Relaxed crystal structures

YMgSn (P63/mmc), relaxed in r2SCAN:
{"group": "P6_3/mmc", "cell": {"a": 4.797, "c": 15.075}, "sites": [["Y", "2a", 0, 0, 0], ["Y", "2b", 0, 0, 0.25], ["Mg", "4f", "1/3", "2/3", 0.1388], ["Sn", "4f", "1/3", "2/3", 0.6131]]}

YCdSn (P63/mmc), relaxed in r2SCAN:
{"group": "P6_3/mmc", "cell": {"a": 4.688, "c": 16.196}, "sites": [["Y", "2a", 0, 0, 0], ["Y", "2b", 0, 0, 0.25], ["Cd", "4f", "1/3", "2/3", 0.1565], ["Sn", "4f", "1/3", "2/3", 0.6071]]}

YZnSn (P3m1), relaxed in r2SCAN:
{"group": "P3m1", "cell": {"a": 4.509, "c": 11.709}, "sites": [["Y", "1a", 0, 0, 0], ["Y", "1a", 0, 0, 0.3331], ["Y", "1a", 0, 0, 0.6682], ["Zn", "1b", "1/3", "2/3", 0.119], ["Zn", "1b", "1/3", "2/3", 0.8746], ["Zn", "1c", "2/3", "1/3", 0.5377], ["Sn", "1c", "2/3", "1/3", 0.181], ["Sn", "1c", "2/3", "1/3", 0.8212], ["Sn", "1b", "1/3", "2/3", 0.4938]]}

Y4Zn3Sn4 (R3m), no spin, relaxed in r2SCAN:
{"group": "R3m", "cell": {"a": 4.499, "c": 45.876}, "sites": [["Y", "3a", 0, 0, 0], ["Y", "3a", 0, 0, 0.0869], ["Y", "3a", 0, 0, 0.1749], ["Y", "3a", 0, 0, 0.912], ["Zn", "3a", 0, 0, 0.6972], ["Zn", "3a", 0, 0, 0.4758], ["Zn", "3a", 0, 0, 0.6352], ["Sn", "3a", 0, 0, 0.3806], ["Sn", "3a", 0, 0, 0.7938], ["Sn", "3a", 0, 0, 0.5416], ["Sn", "3a", 0, 0, 0.2858]]}
